Relaxed surfaces of RhTi15Pb8O39F (Cm)

Miller indices refer to the conventional cell with roughly a = 10.0 Å, b = 15.1 Å, c = 11.6 Å, beta = 90.0°. A slab's termination, or an adsorbate's site, needn't be the most stable one. Unless it was free, the lattice is the bulk crystal's, which may come from another functional.

A (110) slab (2 F, 78 O, 16 Pb, 2 Rh and 30 Ti atoms), relaxed in r2SCAN with the first 62 atoms held:
128
Lattice="8.967 0 0 0.0361 11.6651 0 0 0 31.5576" pbc="T T F"
O 6.368 1.155 12.126
O 1.953 2.87 12.138
O 2.011 6.682 12.265
O 2.012 10.779 12.256
O 6.531 4.69 12.368
Ti 2.242 1.051 12.696
Ti 2.247 4.717 12.678
Ti 0.075 6.875 12.745
Ti 0.103 10.548 12.804
O 0.361 4.917 13.044
O 0.353 0.844 13.215
O 0.435 8.717 13.264
O 4.856 7.097 13.377
O 4.923 10.391 13.405
Pb 5.094 2.776 13.812
Pb 2.901 8.739 13.772
O 7.614 2.786 14.106
Rh 7.634 4.776 14.128
O 3.076 1.291 14.174
O 3.048 4.488 14.164
O 7.663 6.818 14.165
O 7.728 10.773 14.249
Ti 7.981 1.077 14.702
Ti 5.784 6.885 14.786
Ti 5.841 10.558 14.827
O 5.919 4.928 15.179
O 6.059 0.854 15.259
O 6.102 8.727 15.331
O 1.713 10.38 15.418
O 1.719 7.101 15.504
Pb 8.661 8.667 15.749
Pb 1.914 2.963 15.794
F 8.687 4.644 15.811
O 8.883 1.314 16.14
O 4.401 2.89 16.222
O 4.507 6.702 16.319
O 4.515 10.799 16.305
Ti 4.768 1.071 16.731
Ti 4.766 4.737 16.717
Ti 2.613 10.595 16.846
Ti 2.65 6.937 16.92
O 2.872 0.886 17.294
O 2.908 4.977 17.401
O 2.931 8.778 17.38
O 7.489 10.39 17.417
O 7.55 7.111 17.468
Pb 7.707 2.972 17.782
Pb 5.483 8.759 17.771
O 5.735 1.311 18.125
O 5.752 4.507 18.087
O 1.31 10.819 18.319
O 1.336 3.014 18.399
O 1.36 6.706 18.419
Ti 1.559 1.112 18.764
Ti 8.382 10.605 18.849
Ti 1.685 4.813 18.947
Ti 8.417 6.947 18.924
O 8.63 0.896 19.305
O 8.728 4.987 19.372
O 4.267 7.126 19.363
O 8.716 8.787 19.373
O 4.278 10.421 19.426
Pb 3.538 8.665 7.503
O 5.219 10.253 7.539
O 5.228 7.12 7.629
O 8.279 2.891 7.756
O 8.082 6.322 8.012
O 8.103 11.084 8.01
Ti 8.222 1.19 8.553
Ti 8.264 4.573 8.602
Ti 6.398 10.555 8.727
Ti 6.439 6.885 8.804
O 6.516 0.967 9.227
O 6.85 8.736 9.238
O 2.615 7.233 9.316
O 2.577 10.215 9.281
O 6.622 4.85 9.417
Pb 0.247 8.785 9.587
Pb 2.274 2.873 9.737
O 0.461 1.37 9.836
O 0.556 4.393 9.817
O 5.224 10.767 10.336
O 5.265 6.701 10.439
O 5.089 2.969 10.593
Ti 5.371 1.121 10.748
Ti 3.355 6.947 10.828
Ti 3.342 10.518 10.775
Ti 5.485 4.741 10.938
O 3.472 0.827 11.176
O 3.561 4.986 11.242
O 8.302 7.186 11.225
O 8.309 10.304 11.28
O 3.664 8.746 11.391
Pb 8.301 2.742 11.754
Pb 6.12 8.765 11.768
Pb 4.536 2.846 19.772
Pb 2.357 8.789 19.793
O 7.004 2.911 20.143
O 2.318 1.256 20.288
O 7.151 6.682 20.388
O 7.157 10.83 20.362
O 2.558 4.73 20.468
Ti 7.306 1.118 20.767
Ti 7.278 4.706 20.769
Ti 5.221 6.963 20.77
Ti 5.25 10.527 20.828
O 5.395 4.938 20.991
O 5.417 0.879 21.203
O 5.658 8.744 21.167
O 1.01 7.29 21.553
O 1.181 10.355 21.592
Pb 8.319 8.845 21.809
O 3.864 6.911 22.145
Pb 1.308 2.472 22.225
O 3.713 2.842 22.196
Rh 3.702 4.879 22.164
O 8.105 1.327 22.257
O 4.05 10.725 22.32
O 7.812 4.371 22.368
Ti 4.196 1.148 22.755
Ti 2.165 7.059 22.882
Ti 2.31 10.485 22.918
O 2.382 0.662 23.417
O 2.113 5.312 23.384
F 4.968 4.8 23.745
O 2.1 8.805 23.706
O 5.336 1.507 23.992
Pb 6.683 3.32 24.111

A (100) slab (3 F, 117 O, 24 Pb, 3 Rh and 45 Ti atoms), relaxed in r2SCAN with the first 88 atoms held:
192
Lattice="11.6652 0 0 0 15.1984 0 0 0 30.2064" pbc="T T F"
Pb 8.776 3.832 12.137
Pb 8.693 7.599 12.11
Pb 8.776 11.366 12.137
Pb 8.836 0 12.165
F 4.671 7.599 12.183
O 1.202 0 12.595
O 1.329 3.878 12.583
O 4.525 3.904 12.554
O 1.341 7.599 12.571
O 1.329 11.321 12.583
O 4.525 11.294 12.554
O 7.139 1.961 12.843
O 7.139 13.237 12.843
O 4.738 0 12.881
O 10.434 1.928 12.897
O 10.413 5.717 12.899
O 10.413 9.482 12.899
O 10.434 13.27 12.897
O 7.135 5.749 12.98
O 7.135 9.45 12.98
Pb 2.82 1.979 13.344
Pb 2.996 5.727 13.336
Pb 2.996 9.472 13.336
Pb 2.82 13.219 13.344
Ti 6.931 1.922 14.53
Ti 6.931 13.276 14.53
Ti 10.604 1.905 14.588
Ti 10.631 5.713 14.586
Ti 10.631 9.486 14.586
Ti 10.604 13.293 14.588
Ti 6.973 5.711 14.674
Ti 6.973 9.487 14.674
O 2.837 0 14.931
O 4.974 2.011 14.937
O 4.974 13.187 14.937
Rh 4.827 0 14.958
O 6.87 0 15.001
O 2.932 3.846 15.019
O 2.932 11.352 15.019
O 10.825 0 15.1
O 0.901 1.924 15.086
O 10.84 3.814 15.137
O 0.923 5.706 15.119
O 10.851 7.599 15.142
O 0.923 9.493 15.119
O 10.84 11.385 15.137
O 0.901 13.274 15.086
O 8.774 1.947 15.157
O 6.743 3.818 15.151
O 5.014 5.743 15.222
O 8.814 5.722 15.21
O 3.046 7.599 15.237
O 5.014 9.456 15.222
O 8.814 9.477 15.21
O 6.743 11.381 15.151
O 8.774 13.251 15.157
O 6.738 7.599 15.26
Ti 1.13 0 15.634
Ti 1.114 3.801 15.648
Ti 4.779 3.804 15.629
Ti 1.114 11.398 15.648
Ti 4.779 11.394 15.629
Ti 1.144 7.599 15.668
Ti 4.846 7.599 15.883
F 4.699 0 16.943
Pb 8.721 0 16.87
Pb 8.804 3.767 16.897
Pb 8.863 7.599 16.925
Pb 8.804 11.431 16.897
O 1.369 0 17.331
O 1.357 3.722 17.343
O 4.553 3.695 17.314
O 1.357 11.477 17.343
O 4.553 11.503 17.314
O 1.23 7.599 17.355
O 7.167 5.638 17.603
O 4.766 7.599 17.641
O 7.167 9.56 17.603
O 7.162 1.85 17.74
O 10.441 1.883 17.659
O 10.462 5.671 17.657
O 10.462 9.527 17.657
O 7.162 13.348 17.74
O 10.441 13.316 17.659
Pb 3.024 1.873 18.096
Pb 2.847 5.62 18.104
Pb 2.847 9.578 18.104
Pb 3.024 13.326 18.096
Pb 8.741 0 7.225
O 6.957 5.649 8.054
O 10.77 5.675 8.121
O 6.957 9.549 8.054
O 10.77 9.524 8.121
O 10.3 1.531 8.231
O 10.3 13.668 8.231
O 7.22 1.512 8.29
O 7.22 13.686 8.29
Pb 2.819 5.525 8.715
Pb 2.819 9.674 8.715
Ti 6.979 5.645 9.673
Ti 10.623 5.682 9.736
Ti 10.623 9.516 9.736
Ti 6.979 9.553 9.673
Ti 6.991 1.835 9.923
Ti 10.574 1.839 9.858
O 2.814 7.599 9.893
Ti 6.991 13.363 9.923
Ti 10.574 13.359 9.858
O 4.883 5.6 10.083
O 4.883 9.599 10.083
O 2.919 3.802 10.186
O 2.919 11.396 10.186
O 1.004 5.682 10.289
Rh 4.841 7.599 10.272
O 6.796 7.599 10.328
O 1.004 9.517 10.289
O 0.878 1.877 10.396
O 6.67 3.768 10.358
O 10.889 3.779 10.356
O 8.785 5.663 10.405
O 10.904 7.599 10.401
O 8.785 9.535 10.405
O 6.67 11.43 10.358
O 10.889 11.42 10.356
O 0.878 13.322 10.396
O 10.799 0 10.531
O 5.033 1.851 10.516
O 5.033 13.347 10.516
O 3.032 0 10.622
O 6.77 0 10.625
O 8.795 1.926 10.585
O 8.795 13.272 10.585
Ti 4.761 3.72 10.848
Ti 4.761 11.478 10.848
Ti 1.182 0 10.894
Ti 1.101 3.72 10.865
Ti 1.068 7.599 10.856
Ti 1.101 11.479 10.865
Ti 4.783 0 11.095
Ti 10.696 1.912 19.328
Ti 6.961 5.733 19.273
Ti 10.636 5.745 19.328
Ti 6.961 9.466 19.273
Ti 10.636 9.453 19.328
Ti 10.696 13.286 19.328
Ti 6.948 1.897 19.411
Ti 6.948 13.302 19.411
O 5.031 5.566 19.663
O 2.871 7.599 19.673
Rh 4.851 7.599 19.709
O 6.89 7.599 19.747
O 5.031 9.633 19.663
O 10.887 7.599 19.839
O 10.715 0 19.921
O 2.951 3.769 19.851
O 0.907 5.671 19.85
O 0.907 9.528 19.85
O 2.951 11.43 19.851
O 6.933 0 20.049
O 0.862 1.924 19.963
O 5.099 1.905 19.983
O 10.815 3.807 20.044
O 8.811 5.58 19.966
O 8.811 9.619 19.966
O 10.815 11.391 20.044
O 0.862 13.275 19.963
O 5.099 13.294 19.983
O 6.835 3.791 20.07
O 6.835 11.407 20.07
O 2.994 0 20.164
O 8.842 1.95 20.176
O 8.842 13.249 20.176
Ti 1.202 7.599 20.349
Ti 4.775 3.838 20.429
Ti 4.775 11.36 20.429
Ti 1.173 3.826 20.482
Ti 1.173 11.373 20.482
Ti 1.14 0 20.59
Ti 4.823 0 20.681
Pb 8.807 3.932 21.428
Pb 8.807 11.267 21.428
Pb 8.904 0 21.454
F 4.544 7.599 21.785
O 1.426 4.182 22.147
O 4.548 4.213 22.088
O 1.557 7.599 22.06
O 1.426 11.017 22.147
O 4.548 10.986 22.088
O 0.832 0 22.195
O 5.041 0 22.297
Pb 2.989 5.64 22.906
Pb 2.989 9.559 22.906
